Relaxed structures: amorphous As20Te80

A learned potential made each cell by melting and quenching, and DFT then relaxed it at 0 K.

A cell of the glass, with its volume free (As20Te80), relaxed in r2SCAN+rVV10:
100
Lattice="15.0807 0 0 0 15.0807 0 0 0 15.0807" pbc="T T T"
Te 2.684 0.875 0.109
Te 7.018 8.841 0.264
Te 13.267 13.835 0.389
Te 12.083 7.786 0.539
Te 2.864 8.919 0.665
Te 4.852 5.13 0.774
Te 1.171 5.364 1.341
Te 1.384 13.531 1.506
Te 7.629 11.675 1.712
Te 8.635 1.76 1.925
Te 3.997 12.694 1.99
Te 5.937 1.209 2.139
Te 10.405 10.934 2.219
Te 4.228 7.287 2.409
Te 9.987 8.049 2.369
Te 11.938 3.168 2.538
Te 8.831 4.538 2.46
Te 13.591 10.482 2.635
Te 14.195 1.524 2.651
Te 14.413 6.802 2.914
As 13.415 13.172 2.982
Te 6.321 9.923 3.774
Te 10.927 13.394 3.855
As 12.503 4.715 4.65
Te 1.934 10.524 4.559
As 5.701 1.789 4.731
Te 1.536 3.476 4.658
Te 7.748 13.683 4.759
Te 5.455 4.419 4.881
As 8.118 4.524 5.017
Te 13.15 9.065 5.12
As 0.651 12.763 5.143
Te 2.485 14.679 5.059
As 8.135 2.042 5.207
Te 5.469 12.119 5.23
As 14.042 1.138 5.259
Te 1.238 6.852 5.523
Te 11.509 0.884 5.889
As 14.293 3.508 5.926
As 9.153 10.431 6.097
Te 5.002 7.927 6.172
Te 9.47 7.814 6.255
As 0.442 9.351 6.388
Te 11.041 3.557 6.62
Te 2.72 3.004 7.096
Te 11.249 11.561 7.27
Te 13.388 6.746 7.422
Te 8.663 14.001 7.366
As 1.972 0.398 7.473
Te 3.112 6.274 7.532
Te 0.026 12.396 7.62
Te 7.437 1.885 7.734
Te 3.443 10.095 7.722
Te 4.393 14.465 7.874
Te 7.516 10.791 8.104
Te 6.836 4.639 8.173
As 6.78 8.244 8.306
Te 10.872 7.332 8.564
Te 12.918 14.995 8.9
Te 2.454 12.151 9.577
As 11.033 10.505 9.688
Te 4.796 8.89 9.942
Te 0.529 6.724 9.969
Te 10.761 1.182 10.145
Te 13.631 10.183 10.218
Te 8.498 5.054 10.461
Te 5.357 14.873 10.458
Te 9.212 13.931 10.605
Te 11.949 4.339 10.71
Te 14.33 2.853 10.92
Te 4.206 5.53 10.859
Te 5.137 12.114 10.937
Te 3.474 2.883 11.144
As 11.342 12.531 11.129
As 13.444 7.671 11.161
Te 14.08 13.904 11.249
Te 7.718 2.489 11.268
Te 7.837 8.192 11.287
Te 1.483 0.148 11.355
Te 1.717 10.219 11.547
Te 7.916 10.911 11.992
Te 2.012 6.691 12.408
As 0.785 3.68 12.917
Te 10.545 11.069 13.211
As 11.62 3.895 13.313
Te 10.463 7.799 13.252
Te 14.548 8.03 13.501
As 0.619 1.231 13.605
Te 4.625 2.541 13.647
Te 6.201 6.611 13.802
Te 6.839 0.026 13.88
Te 10.726 1.487 13.945
As 8.235 2.354 13.873
Te 9.399 5.214 13.869
Te 1.462 11.794 13.904
As 4.837 9.628 14.102
Te 13.657 11.32 14.276
Te 4.642 12.365 14.328
Te 14.156 4.35 14.85
Te 8.977 13.641 14.896

A cell of the glass, with its volume free (As20Te80), relaxed in r2SCAN+rVV10:
100
Lattice="15.151 0 0 0 15.151 0 0 0 15.151" pbc="T T T"
As 8.02 11.888 0.075
As 11.036 6.714 0.31
Te 9.499 1.163 0.392
Te 3.55 7.15 0.631
Te 11.156 9.305 0.749
Te 0.718 4.01 0.792
Te 14.239 11.602 0.848
Te 8.888 3.838 1.054
Te 13.411 14.277 1.471
Te 4.29 3.146 2.115
As 5.757 0.904 2.151
Te 10.733 13.422 2.485
Te 14.886 6.564 2.581
Te 6.243 8.715 2.595
Te 8.08 11.825 2.734
Te 0.847 14.532 2.697
Te 5.154 11.656 2.76
Te 12.419 2.25 3.079
Te 2.076 10.406 3.099
As 4.482 6.83 3.253
Te 4.104 14.403 3.412
Te 7.752 3.766 3.565
Te 11.404 5.49 3.636
Te 0.001 1.998 3.779
Te 13.604 8.796 3.949
Te 10.121 8.049 4.313
Te 3.091 2.293 4.648
Te 2.777 8.215 4.677
Te 14.769 4.927 4.925
Te 13.993 11.947 5.015
As 7.52 8.743 5.117
As 1.499 12.034 5.192
As 9.72 4.355 5.27
Te 11.16 2.154 5.594
Te 10.315 13.762 5.566
Te 2.279 4.72 5.791
Te 6.428 6.45 5.804
Te 7.463 13.184 5.782
Te 10.76 11.115 5.931
Te 4.961 11.419 6.308
Te 13.78 14.504 6.348
Te 5.946 2.297 6.536
As 13.767 8.084 6.467
Te 2.335 0.158 6.983
Te 11.131 7.789 7.15
Te 1.595 10.416 7.28
Te 14.176 2.407 7.455
As 14.072 10.326 7.514
As 4.909 0.089 7.618
Te 4.961 7.948 7.699
Te 8.32 1.769 7.882
Te 7.74 9.254 8.237
As 7.837 13.054 8.382
As 6.03 11.312 8.681
Te 9.837 11.26 8.759
Te 1.443 2.081 8.853
Te 12.848 13.238 8.854
Te 13.178 4.867 8.962
Te 4.061 4.587 9.387
Te 8.105 5.831 9.35
Te 1.857 6.459 9.459
Te 11.629 0.579 9.609
Te 1.04 13.162 9.734
Te 14.59 8.864 9.891
As 5.667 6.621 9.956
Te 12.177 7.532 9.991
Te 4.467 0.772 10.135
Te 7.846 3.171 10.285
Te 3.699 9.889 10.493
Te 3.819 13.22 10.505
Te 0.042 4.672 10.83
Te 0.15 0.187 11.12
Te 12.641 11.785 11.623
Te 7.886 0.267 11.715
Te 10.734 3.124 11.689
Te 9.605 12.075 11.77
Te 6.081 9.548 11.943
As 10.564 0.498 12.032
Te 6.66 12.283 12.086
Te 2.026 8.477 12.263
Te 9.381 9.1 12.526
Te 2.522 2.13 12.688
Te 5.461 5.188 12.718
Te 13.403 2.685 12.813
Te 13.492 13.998 13.035
Te 9.207 6.364 13.554
As 0.391 12.01 13.734
Te 13.13 6.542 13.797
As 7.411 1.582 13.998
As 4.205 3.431 14.298
As 2.443 5.166 14.281
Te 2.482 13.431 14.449
Te 2.448 10.191 14.465
Te 10.262 13.154 14.731
Te 15.116 8.388 14.826
Te 6.301 6.688 14.926
Te 5.666 14.964 14.916
Te 1.517 0.826 15.045
As 13.367 4.17 14.991
As 8.685 9.494 15.042

A cell of the glass, with its volume free (As20Te80), relaxed in r2SCAN+rVV10:
100
Lattice="15.1103 0 0 0 15.1103 0 0 0 15.1103" pbc="T T T"
Te 5.3 10.567 0.098
Te 0.961 10.81 0.103
Te 13.155 4.631 0.196
Te 6.858 0.787 0.287
Te 14.442 0.907 0.424
Te 10.113 2.246 0.64
Te 2.904 7.125 0.768
Te 7.792 7.532 0.781
Te 11.979 10.959 0.983
Te 13.795 7.269 1.285
Te 11.819 0.217 1.479
As 15.031 3.259 1.539
Te 4.492 4.765 1.535
Te 14.488 10.152 2.227
Te 5.863 2.068 2.482
Te 10.694 4.288 2.479
Te 9.276 13.477 2.516
Te 4.507 10.947 2.692
Te 6.286 6.551 2.873
Te 1.37 13.344 2.945
Te 10.381 8.048 3.013
Te 5.205 13.633 2.981
Te 0.516 6.029 3.113
Te 2.055 1.146 3.51
As 8.842 10.051 3.779
Te 13.167 2.576 3.91
As 10.683 11.777 3.959
Te 14.192 13.938 4.295
Te 9.004 3.324 4.514
Te 2.611 3.974 4.532
Te 3.012 8.03 4.658
Te 7.304 13.145 4.745
Te 12.38 8.689 4.879
Te 13.689 5.094 4.979
As 15.095 1.208 5.177
Te 11.096 15.098 5.406
As 8.255 5.598 5.508
As 0.781 9.028 5.542
As 4.869 1.748 5.724
As 3.7 14.591 5.661
Te 4.9 9.556 6.04
Te 5.703 5.323 6.246
Te 8.579 9.314 6.296
Te 1.847 11.303 6.382
Te 10.137 12.653 6.47
Te 7.246 1.301 6.726
As 1.763 3.715 7.005
Te 14.651 12.55 7.047
Te 5.415 12.937 7.031
As 10.992 8.573 7.08
Te 11.074 1.66 7.598
As 8.841 4.835 7.77
Te 11.128 5.992 7.848
Te 2.219 0.22 7.855
As 3.675 2.397 7.907
Te 0.486 7.744 7.949
Te 2.655 6.01 7.993
As 13.545 0.997 8.175
As 6.197 14.967 8.624
Te 6.787 6.344 8.727
Te 4.599 8.749 8.82
Te 13.086 10.066 8.773
Te 14.256 3.433 9.086
As 6.772 10.274 9.357
Te 8.267 13.713 9.591
Te 3.584 11.915 9.741
Te 8.598 8.523 9.985
Te 6.079 2.9 10.057
Te 12.252 14.939 10.121
Te 14.57 11.64 10.588
Te 12.253 8.039 10.671
Te 1.795 2.587 10.765
Te 12.105 3.703 10.808
Te 3.237 14.437 10.919
Te 14.939 6.569 11.091
Te 1.84 10.178 11.392
As 8.03 3.878 11.552
Te 10.236 11.337 11.656
Te 2.621 5.84 11.821
Te 6.163 10.988 11.826
Te 4.196 8.208 12.044
Te 14.278 14.863 11.982
Te 4.271 2.155 12.072
Te 7.589 14.621 12.122
Te 9.331 1.656 12.273
As 12.824 9.782 12.601
As 8.364 9.857 12.853
Te 13.394 2.317 13.042
Te 10.263 5.882 13.17
Te 0.147 8.531 13.262
Te 3.584 13.13 13.433
Te 6.404 4.622 13.455
Te 10.682 13.341 13.577
Te 13.346 12.647 14.156
As 1.436 5.72 14.267
Te 11.26 8.457 14.43
Te 2.154 3.27 14.961
As 8.541 5.145 14.998
Te 4.075 0.122 15.071
Te 7.982 11.43 15.093

A cell of the glass, with its volume free (As20Te80), relaxed in r2SCAN+rVV10:
100
Lattice="15.1367 0 0 0 15.1367 0 0 0 15.1367" pbc="T T T"
Te 1.131 11.192 -0.001
Te 0.716 6.291 0.125
Te 6.443 0.291 0.249
Te 13.009 5.837 0.159
Te 9.824 5.061 0.324
Te 5.05 7.192 0.468
Te 10.407 2.154 0.749
Te 10.849 9.715 0.978
Te 8.293 11.061 1.064
As 2.886 0.132 1.218
Te 10.795 14.32 1.159
Te 15.022 8.854 1.337
Te 5.127 12.457 1.508
Te 0.776 1.436 2.02
Te 3.616 4.491 2.023
Te 6.404 3.778 2.243
As 11.008 6.316 2.364
As 2.818 13.207 2.618
As 9.214 3.13 2.926
Te 14.879 12.593 2.967
Te 8.777 12.909 3.01
Te 12.75 14.971 3.14
Te 8.583 7.634 3.187
Te 11.637 10.472 3.442
Te 1.367 9.977 3.527
Te 5.131 10.428 3.492
Te 2.46 2.727 3.838
As 5.829 1.887 4.024
Te 11.172 4.385 4.17
Te 13.307 7.713 4.318
Te 14.998 5.486 4.362
Te 8.39 1.229 4.536
Te 6.874 5.7 4.746
Te 2.401 7.084 4.831
As 9.919 8.989 5.039
Te 3.239 14.288 4.985
Te 7.128 11.506 5.104
As 15.103 13.384 5.517
Te 11.617 14.426 5.599
Te 5.179 3.501 6.008
As 11.408 7.31 6.126
Te 4.32 8.866 6.218
Te 2 11.883 6.234
Te 14.6 2.07 6.335
Te 13.148 11.825 6.473
Te 6.252 14.156 6.553
Te 10.464 2.31 7.024
Te 15.07 9.687 7.091
Te 1.264 5.976 7.159
Te 6.09 7.001 7.205
Te 8.786 13.459 7.614
As 1.708 2.569 7.661
Te 8.657 8.749 7.841
Te 11.503 9.323 7.932
Te 12.877 3.525 7.991
Te 9.063 4.498 8.002
Te 5.631 1.419 8.223
Te 2.403 0.087 8.431
As 14.917 14.902 8.637
Te 5.977 10.728 8.947
Te 2.687 6.864 9.435
Te 12.152 12.428 9.711
Te 15.008 9.506 9.906
Te 0.618 3.355 9.975
Te 4.573 4.837 10.038
Te 3.576 11.793 10.045
Te 7.838 12.419 10.046
As 7.85 3.474 10.104
Te 8.863 1.061 10.175
Te 14.25 6.846 10.228
As 11.646 7.135 10.314
Te 8.413 7.327 10.281
Te 14.856 12.769 10.251
Te 12.143 1.179 10.436
As 14.778 1.023 10.769
Te 5.592 0.252 11.004
As 5.934 8.109 10.985
Te 11.836 4.713 11.387
Te 3.172 1.378 11.551
As 5.793 5.862 12.125
Te 9.214 4.556 12.162
Te 11.163 12.741 12.325
Te 3.087 8.749 12.384
Te 11.104 8.779 12.356
Te 4.55 12.447 12.513
As 11.632 0.23 12.825
As 9.315 1.179 12.848
As 6.851 9.593 12.753
Te 13.731 9.155 13.151
Te 0.666 3.792 13.391
As 3.728 6.373 13.446
Te 6.529 2.621 13.814
Te 3.75 2.919 13.947
As 4.687 10.166 13.886
Te 13.758 11.896 13.897
Te 8.368 14.051 13.869
Te 1.728 14.171 14.192
Te 7.552 7.722 14.483
Te 13.499 3.013 14.713
Te 14.324 15.054 14.734

A cell of the glass, with its volume free (As20Te80), relaxed in r2SCAN+rVV10:
100
Lattice="15.034 0 0 0 15.034 0 0 0 15.034" pbc="T T T"
As 3.054 13.666 0.035
Te 11.452 4.858 0.135
Te 9.099 14.461 0.345
Te 2.998 1.226 0.396
As 3.693 7.568 0.712
As 0.704 13.213 0.663
Te 12.178 11.437 0.8
Te 6.264 14.395 0.919
Te 1.264 10.649 1.03
Te 5.953 3.529 1.206
Te 14.856 1.634 1.55
Te 1.813 5.893 1.487
Te 7.676 7.458 1.481
Te 11.069 2.263 2.367
As 5.323 6.786 2.461
Te 5.902 10.948 2.54
As 8.234 9.728 2.677
As 13.879 14.379 2.657
Te 2.783 12.524 2.901
Te 12.564 5.433 3.225
Te 13.455 8.071 3.271
As 11.23 10.97 3.312
Te 9.611 13.019 3.361
Te 3.653 1.865 3.536
Te 1.108 7.648 3.609
Te 7.291 1.335 3.804
As 1.044 1.981 3.879
Te 9.1 3.502 4.003
Te 4.653 8.896 3.992
Te 10.121 6.759 4.237
Te 13.593 11.695 4.238
Te 11.973 0.52 4.354
Te 0.574 14.479 4.715
Te 6.336 4.507 5.209
Te 8.088 8.968 5.247
As 2.143 4.838 5.275
Te 2.79 11.306 5.505
As 13.562 2.441 5.622
Te 4.617 13.517 5.939
Te 3.153 2.612 6.306
Te 9.247 12.771 6.324
Te 7.078 0.438 6.422
Te 10.395 10.159 6.427
Te 3.244 6.946 6.511
Te 11.104 6.928 6.828
Te 11.401 3.269 6.942
Te 0.032 5.026 6.915
Te 6.038 6.623 6.919
Te 14.663 8.599 6.907
As 14.545 0.69 7.103
Te 13.876 11.259 7.3
Te 7.717 3.125 7.566
Te 6.276 11.704 7.589
As 12.652 14.186 7.63
Te 10.584 0.645 8.385
Te 8.834 5.938 8.515
Te 3.794 10.792 8.505
Te 4.172 0.503 8.956
Te 1.396 3.719 8.991
Te 7.766 9.453 9.175
Te 2.169 13.656 9.174
Te 9.538 13.117 9.371
Te 0.709 8.378 9.471
As 7.149 14.476 9.546
Te 11.92 3.357 9.681
Te 4.438 4.693 9.714
Te 5.27 8.475 9.729
Te 0.015 1.278 9.874
Te 13.226 5.798 10.048
Te 14.803 11.138 10.051
Te 13.357 13.825 10.22
Te 7.876 1.93 10.294
Te 6.789 5.828 10.736
Te 11.788 8.282 11.033
Te 3.753 2.41 11.164
Te 6.109 13.637 11.838
Te 11.354 11.031 12.086
Te 2.915 10.817 12.164
As 8.071 11.904 12.182
Te 0.298 5.009 12.268
Te 2.594 13.956 12.395
Te 10.183 4.796 12.596
Te 1.729 8.223 12.614
As 9.905 7.402 12.701
Te 14.76 2.321 12.762
Te 11.686 1.719 13.047
Te 6.913 9.677 13.045
Te 8.814 1.142 13.127
Te 14.793 13.891 13.177
As 4.319 6.419 13.573
Te 2.766 4.325 13.804
Te 14.601 9.685 13.784
Te 6.602 5.029 13.984
Te 4.646 10.698 14.332
As 10.307 10.364 14.37
Te 13.472 7.125 14.459
As 5.563 1.48 14.618
As 8.311 11.869 14.645
Te 12.172 14.367 14.71
As 10.966 7.532 15.013

A cell of the glass, with its volume free (As20Te80), relaxed in r2SCAN+rVV10:
100
Lattice="15.1206 0 0 0 15.1206 0 0 0 15.1206" pbc="T T T"
Te 6.099 8.167 0.069
Te 3.319 12.51 0.254
Te 11.005 0.523 0.524
Te 2.884 1.956 0.528
Te 14.175 8.072 0.601
Te 12.254 2.987 0.72
Te 12.702 12.005 0.73
Te 8.937 12.955 0.657
As 10.263 7.499 0.785
Te 5.533 4.296 1.452
Te 2.7 7.362 1.528
Te 7.815 0.256 1.957
Te 8.231 6.389 2.045
Te 3.696 15.099 2.288
Te 2.035 11.235 2.492
Te 11.321 8.936 2.731
Te 6.092 11.827 3.039
Te 14.819 0.051 3.181
As 12.576 2.971 3.326
Te 6.529 2.707 3.41
Te 0.073 3.107 3.418
As 9.206 10.321 3.434
Te 2.813 5.295 3.457
Te 5.592 9.08 3.482
Te 9.314 4.282 3.677
Te 12.123 5.541 3.682
Te 15.04 9.038 4.172
Te 15.032 5.825 4.42
Te 3.741 12.521 4.366
Te 12.242 14.575 4.399
As 7.913 8.52 4.599
Te 13.252 11.451 4.554
Te 3.307 1.45 4.651
Te 5.038 6.015 4.932
Te 9.384 13.613 5.22
Te 1.215 14.974 5.599
As 10.141 11.013 5.667
Te 10.039 2 5.801
Te 5.725 15.073 6.145
Te 7.984 5.662 6.155
Te 11.714 8.366 6.83
As 0.322 8.934 6.779
Te 7.923 10.082 6.836
Te 2.747 7.843 6.938
As 1.039 11.266 6.875
As 0.846 3.335 7.096
As 13.794 11.924 7.059
Te 13.26 14.978 7.107
Te 13.4 2.682 7.234
Te 8.314 3.19 7.517
Te 4.295 10.076 7.527
Te 7.882 13.905 7.538
Te 14.923 5.648 7.823
As 3.928 1.494 8.118
As 9.5 7.874 8.238
As 12.797 10.125 8.505
Te 2.941 14.163 8.454
Te 6.588 6.564 8.629
Te 4.245 4.887 8.816
Te 10.784 11.698 9.048
Te 10.767 5.361 9.181
As 1.746 11.262 9.279
Te 1.883 2.815 9.506
Te 10.458 0.592 9.571
Te 0.233 14.942 9.628
As 5.731 1.409 9.847
Te 5.288 9.134 10.045
Te 1.171 8.786 10.109
Te 5.583 13.183 10.21
Te 9.799 9.382 10.442
Te 14.715 12.307 10.501
Te 14.693 5.106 10.633
As 5.561 3.732 10.754
Te 12.517 6.829 10.821
As 8.798 4.798 10.877
Te 12.791 0.816 11.195
Te 8.159 12.957 11.532
Te 4.243 11.221 11.716
Te 4.385 0.416 11.859
Te 8.942 0.891 11.939
Te 14.214 9.429 11.909
Te 11.977 13.357 12.314
Te 8.967 6.966 12.399
Te 3.645 3.17 12.492
Te 10.147 3.381 12.635
Te 6.102 6.987 12.584
Te 2.835 6.834 12.765
Te 0.225 2.364 13.059
Te 1.511 13.68 13.65
Te 11.564 10.622 13.767
Te 2.677 9.348 14.027
Te 6.918 12.382 13.992
As 0.118 10.022 14.294
As 13.022 14.297 14.538
Te 6.791 1.01 14.569
Te 7.539 3.654 14.592
Te 14.695 5.605 14.608
As 2.232 5.442 14.943
Te 8.64 9.398 14.876
As 0.649 0.725 15.029
